Relaxed crystal structures

SrSnO3 (R-3c), relaxed in r2SCAN:
{"group": "R-3c", "cell": {"a": 5.75, "c": 13.9}, "sites": [["Sr", "6a", 0, 0, 0.25], ["Sn", "6b", 0, 0, 0], ["O", "18e", 0.439, 0, 0.25]]}

SrPbO3 (R3c), relaxed in r2SCAN:
{"group": "R3c", "cell": {"a": 5.98, "c": 14.448}, "sites": [["Sr", "6a", 0, 0, 0.271], ["Pb", "6a", 0, 0, 0.0091], ["O", "18b", 0.5935, 0.0134, 0.2495]]}

CaSnO3 (Imma), relaxed in r2SCAN:
{"group": "Imma", "cell": {"a": 5.64, "b": 7.916, "c": 5.608}, "sites": [["Ca", "4e", 0, 0.25, 0.4782], ["Sn", "4a", 0, 0, 0], ["O", "4e", 0, 0.25, 0.8907], ["O", "8g", 0.25, 0.0618, 0.25]]}

CaPbO3 (Ima2), relaxed in r2SCAN:
{"group": "Ima2", "cell": {"a": 8.258, "b": 5.773, "c": 5.849}, "sites": [["Ca", "4b", 0.25, 0.5277, 0.035], ["Pb", "4a", 0, 0, 0.0085], ["O", "4b", 0.25, 0.1313, -0.0502], ["O", "8c", 0.9235, 0.2388, 0.2655]]}
